Relaxed structures: Pm-3m LaZn(110) on C2/m Nb6C5(11-1)

5 cells of LaZn(110) on 3 of Nb6C5(11-1), with [1-1-2] along [3-12]; the film is strained by +3.4% and −3.0% in the plane and −0.3% along its normal. The learned potential PET-MAD placed the film on the substrate, for up to three pairs of terminations. DFT then relaxed up to 6 Å on each side of the interface, with the rest of the substrate held and the rest of the film rigid, and the same atoms of each slab alone.

The interface (45 C, 25 La, 54 Nb and 25 Zn atoms), relaxed in r2SCAN+rVV10:
149
Lattice="-7.2917 6.0354 0 -9.1236 -6.0354 0 0 0 38.4" pbc="T T F"
Nb -14.491 0.559 7.606
Nb -9.019 0.559 7.606
Nb -3.547 0.559 7.606
Nb -8.111 -2.45 7.652
Nb -9.931 3.585 7.652
Nb -4.459 3.585 7.652
C -11.823 -3.559 8.028
C -6.352 -3.559 8.028
C -12.725 -0.561 8.019
C -7.254 -0.561 8.019
C -1.782 -0.561 8.019
C -8.172 2.477 8.028
Nb -10.965 -1.665 8.784
Nb -5.494 -1.665 8.784
Nb -7.314 4.371 8.784
Nb -10.112 -4.702 8.864
Nb -11.932 1.333 8.864
Nb -6.461 1.334 8.864
C -9.135 -2.752 9.427
C -15.487 0.257 9.427
C -10.015 0.257 9.427
C -4.543 0.258 9.427
C -10.955 3.283 9.427
C -5.483 3.283 9.427
Nb -7.333 -3.884 10.127
Nb -13.756 -0.835 10.141
Nb -8.284 -0.835 10.141
Nb -2.812 -0.835 10.141
Nb -9.153 2.151 10.127
Nb -3.681 2.151 10.127
C -12.758 1.085 10.772
C -7.286 1.085 10.772
C -1.815 1.085 10.772
Nb -9.953 -3.024 11.446
Nb -11.773 3.012 11.446
Nb -6.301 3.012 11.446
Nb -16.368 0.023 11.484
Nb -10.896 0.023 11.484
Nb -5.425 0.023 11.484
C -8.224 -4.133 12.136
C -14.583 -1.104 12.148
C -9.111 -1.104 12.148
C -3.64 -1.104 12.148
C -10.044 1.902 12.136
C -4.572 1.902 12.136
Nb -13.617 0.834 12.694
Nb -8.145 0.834 12.694
Nb -2.674 0.834 12.694
Nb -12.807 -2.218 12.917
Nb -7.336 -2.217 12.917
Nb -9.156 3.818 12.917
C -10.927 -3.298 13.477
C -5.465 -3.296 13.493
C -11.851 -0.287 13.46
C -6.386 -0.29 13.47
C -0.916 -0.284 13.459
C -7.284 2.74 13.47
Nb -9.225 -4.39 14.139
Nb -10.084 -1.44 14.098
Nb -4.622 -1.44 14.097
Nb -11.053 1.645 14.14
Nb -5.59 1.638 14.122
Nb -6.448 4.601 14.077
C -8.213 -2.482 14.845
C -10.05 3.561 14.835
C -4.558 3.557 14.804
Nb -11.8 -3.52 15.529
Nb -12.681 -0.567 15.459
Nb -7.204 -0.592 15.498
Nb -1.745 -0.568 15.479
Nb -8.182 2.501 15.512
Nb -6.333 -3.529 15.559
C -10.033 -4.677 16.2
C -10.957 -1.664 16.173
C -5.496 -1.655 16.225
C -11.86 1.354 16.21
C -6.408 1.354 16.178
C -7.321 4.374 16.153
Nb -5.402 3.306 16.672
Nb -9.015 -2.75 16.762
Nb -10.888 3.318 16.75
Nb -15.559 0.238 16.999
Nb -10.094 0.247 17.015
Nb -4.635 0.308 17.034
C -13.692 -0.87 17.549
C -8.227 -0.861 17.594
C -2.758 -0.811 17.562
C -9.196 2.179 17.602
C -3.691 2.212 17.568
C -7.338 -3.866 17.67
Nb -12.847 0.986 18.047
Nb -7.415 1.036 18.013
Nb -1.887 1.051 18.042
Nb -8.282 4.104 18.047
Nb -11.924 -1.904 18.053
Nb -6.442 -1.886 18.167
C -7.449 5.877 18.846
C -11.059 -0.042 18.902
C -5.579 0.173 18.877
La -5.074 2.726 19.868
La -10.285 2.042 20.05
La -9.339 -1.458 20.077
La -3.632 -0.731 20.178
La -8.018 -4.789 20.268
Zn -11.165 -3.857 20.613
Zn -12.253 -0.426 20.595
Zn -6.647 0.172 20.606
Zn -7.756 4.572 20.616
Zn -5.875 -2.647 20.742
Zn -4.964 0.929 22.649
Zn -6.19 4.904 22.633
La -7.977 2.364 22.753
Zn -9.374 -3.428 22.892
Zn -4.104 -2.339 22.884
Zn -10.285 -0.02 22.878
La -12.371 -2.387 23.031
La -1.891 0.012 23.103
La -13.237 1.201 23.062
La -7.144 -1.224 23.167
La -8.246 -5.342 25.583
Zn -11.346 -4.135 25.583
Zn -6.238 -2.928 25.583
La -9.338 -1.72 25.583
Zn -12.438 -0.513 25.583
La -4.23 -0.513 25.583
Zn -7.33 0.694 25.583
La -10.43 1.901 25.583
La -5.322 3.108 25.583
Zn -8.422 4.315 25.583
La -11.893 -2.333 28.121
La -6.785 -1.126 28.121
La -1.678 0.082 28.121
La -12.985 1.289 28.121
La -7.877 2.496 28.121
Zn -8.789 -3.533 28.325
Zn -3.681 -2.326 28.325
Zn -14.989 -1.119 28.325
Zn -9.881 0.088 28.325
Zn -4.773 1.295 28.325
Zn -11.353 -4.134 30.639
Zn -6.245 -2.927 30.639
Zn -12.445 -0.513 30.639
Zn -7.337 0.694 30.639
Zn -8.429 4.315 30.639
La -8.253 -5.34 30.813
La -9.345 -1.719 30.813
La -4.238 -0.512 30.813
La -10.437 1.902 30.813
La -5.33 3.109 30.813

The strained slab of Pm-3m LaZn(110) alone (25 La and 25 Zn atoms), relaxed in r2SCAN+rVV10:
50
Lattice="-7.2917 6.0354 0 -9.1236 -6.0354 0 0 0 24" pbc="T T F"
La -9.139 -1.713 6.779
La -4.032 -0.506 6.779
La -15.339 0.701 6.779
La -10.231 1.909 6.779
La -5.124 3.116 6.779
Zn -11.146 -4.128 6.929
Zn -6.039 -2.921 6.929
Zn -12.238 -0.507 6.929
Zn -7.13 0.7 6.929
Zn -8.222 4.321 6.929
Zn -8.593 -3.525 9.245
Zn -14.793 -1.111 9.245
Zn -9.685 0.096 9.245
Zn -4.577 1.303 9.245
Zn -10.777 3.718 9.245
La -11.691 -2.32 9.433
La -6.583 -1.113 9.433
La -1.476 0.094 9.433
La -12.783 1.301 9.433
La -7.675 2.508 9.433
Zn -11.144 -4.126 11.995
Zn -6.037 -2.919 11.995
La -9.136 -1.712 11.995
Zn -12.236 -0.505 11.995
La -4.029 -0.505 11.995
La -15.336 0.702 11.995
Zn -7.129 0.702 11.995
La -10.228 1.909 11.995
La -5.121 3.116 11.995
Zn -8.22 4.323 11.995
La -11.692 -2.324 14.533
La -6.584 -1.117 14.533
La -1.476 0.09 14.533
La -12.784 1.297 14.533
La -7.676 2.504 14.533
Zn -8.588 -3.525 14.736
Zn -14.788 -1.111 14.736
Zn -9.68 0.096 14.736
Zn -4.572 1.304 14.736
Zn -10.772 3.718 14.736
Zn -11.152 -4.126 17.051
Zn -6.044 -2.919 17.051
Zn -12.244 -0.505 17.051
Zn -7.136 0.702 17.051
Zn -8.228 4.324 17.051
La -9.144 -1.711 17.224
La -4.037 -0.504 17.224
La -15.344 0.704 17.224
La -10.236 1.911 17.224
La -5.128 3.118 17.224

The interface (45 C, 25 La, 54 Nb and 25 Zn atoms), relaxed in r2SCAN+rVV10:
149
Lattice="-7.2917 6.0354 0 -9.1236 -6.0354 0 0 0 38.4" pbc="T T F"
C -9.772 -1.336 7.317
C -4.301 -1.336 7.317
C -6.121 4.699 7.317
Nb -14.477 0.471 8.022
Nb -9.005 0.471 8.022
Nb -3.533 0.471 8.022
Nb -8.121 -2.387 8.066
Nb -9.941 3.648 8.066
Nb -4.469 3.648 8.066
C -11.81 -3.599 8.467
C -6.338 -3.599 8.467
C -12.733 -0.548 8.548
C -7.261 -0.548 8.548
C -1.79 -0.548 8.548
C -8.158 2.436 8.467
Nb -10.855 -1.665 9
Nb -5.384 -1.665 9
Nb -7.204 4.37 9
Nb -10.11 -4.698 9.352
Nb -11.93 1.337 9.352
Nb -6.458 1.337 9.352
C -9.099 -2.749 9.879
C -15.462 0.258 9.884
C -9.99 0.258 9.884
C -4.518 0.258 9.884
C -10.919 3.286 9.879
C -5.447 3.286 9.879
Nb -7.327 -3.906 10.57
Nb -13.748 -0.825 10.637
Nb -8.276 -0.825 10.637
Nb -2.804 -0.825 10.637
Nb -9.147 2.129 10.57
Nb -3.675 2.129 10.57
C -12.739 1.092 11.246
C -7.267 1.092 11.246
C -1.795 1.092 11.246
Nb -9.919 -3.034 11.929
Nb -11.739 3.001 11.929
Nb -6.267 3.001 11.929
Nb -9.06 -5.989 11.981
Nb -10.88 0.046 11.981
Nb -5.408 0.046 11.981
C -8.201 -4.123 12.606
C -14.563 -1.099 12.615
C -9.091 -1.099 12.615
C -3.62 -1.099 12.615
C -10.021 1.912 12.606
C -4.549 1.913 12.606
Nb -13.617 0.834 13.17
Nb -8.145 0.834 13.17
Nb -2.674 0.834 13.17
Nb -12.807 -2.218 13.394
Nb -7.336 -2.217 13.394
Nb -9.156 3.818 13.394
C -10.924 -3.295 13.949
C -11.848 -0.282 13.942
C -0.915 -0.284 13.937
C -5.444 -3.291 13.957
C -6.382 -0.285 13.952
C -7.271 2.739 13.951
Nb -9.205 -4.398 14.6
Nb -10.075 -1.433 14.564
Nb -4.602 -1.427 14.577
Nb -11.02 1.643 14.614
Nb -5.564 1.638 14.613
Nb -6.43 4.612 14.556
C -8.209 -2.474 15.298
C -10.039 3.559 15.312
C -4.562 3.559 15.292
Nb -12.684 -0.553 15.945
Nb -11.812 -3.525 15.988
Nb -6.326 -3.536 15.983
Nb -7.199 -0.571 15.985
Nb -1.758 -0.557 15.97
Nb -8.158 2.497 15.994
C -10.962 -1.661 16.642
C -7.317 4.374 16.637
C -10.036 -4.665 16.652
C -5.484 -1.663 16.687
C -11.842 1.371 16.68
C -6.388 1.364 16.679
Nb -9.038 -2.747 17.205
Nb -15.482 0.269 17.227
Nb -10.855 3.314 17.242
Nb -5.399 3.321 17.199
Nb -10.001 0.249 17.343
Nb -4.555 0.29 17.384
C -3.659 2.212 18.048
C -7.319 -3.874 18.072
C -8.222 -0.869 18.081
C -13.728 -0.843 18.091
C -2.722 -0.808 18.08
C -9.123 2.19 18.064
Nb -11.933 -1.919 18.534
Nb -12.856 1.036 18.486
Nb -7.415 1.039 18.511
Nb -1.916 1.09 18.497
Nb -8.278 4.096 18.547
Nb -6.476 -1.977 18.575
La -15.301 0.387 20.429
La -9.152 -1.861 20.525
La -10.115 1.64 20.548
La -4.914 2.622 20.482
La -3.66 -0.998 20.589
Zn -6.559 0.001 20.849
Zn -5.768 -3.324 20.909
Zn -12.13 -0.683 20.992
Zn -10.896 -4.342 21.105
Zn -7.79 3.853 21.119
Zn -5.893 4.394 23.038
Zn -8.934 -3.898 23.075
Zn -4.662 0.738 23.107
Zn -10.084 -0.26 23.186
La -7.696 1.825 23.32
Zn -10.963 3.158 23.255
La -11.958 -2.72 23.435
La -6.741 -1.638 23.362
La -1.563 -0.413 23.396
La -13.132 0.868 23.419
Zn -6.001 -3.354 25.949
La -9.101 -2.147 25.949
Zn -12.201 -0.94 25.949
La -3.993 -0.94 25.949
La -15.301 0.267 25.949
Zn -7.093 0.267 25.949
La -10.193 1.475 25.949
Zn -1.985 1.474 25.949
La -5.085 2.682 25.949
Zn -8.185 3.889 25.949
La -11.656 -2.759 28.488
La -6.549 -1.552 28.488
La -1.441 -0.345 28.488
La -12.748 0.862 28.488
La -7.64 2.069 28.488
Zn -8.552 -3.959 28.691
Zn -9.644 -0.338 28.691
Zn -4.536 0.869 28.691
Zn -10.736 3.283 28.691
Zn -5.628 4.49 28.691
Zn -6.008 -3.354 31.005
Zn -12.208 -0.939 31.005
Zn -7.1 0.268 31.005
Zn -1.992 1.475 31.005
Zn -8.192 3.889 31.005
La -9.109 -2.145 31.179
La -4.001 -0.938 31.179
La -15.308 0.269 31.179
La -10.201 1.476 31.179
La -5.093 2.683 31.179
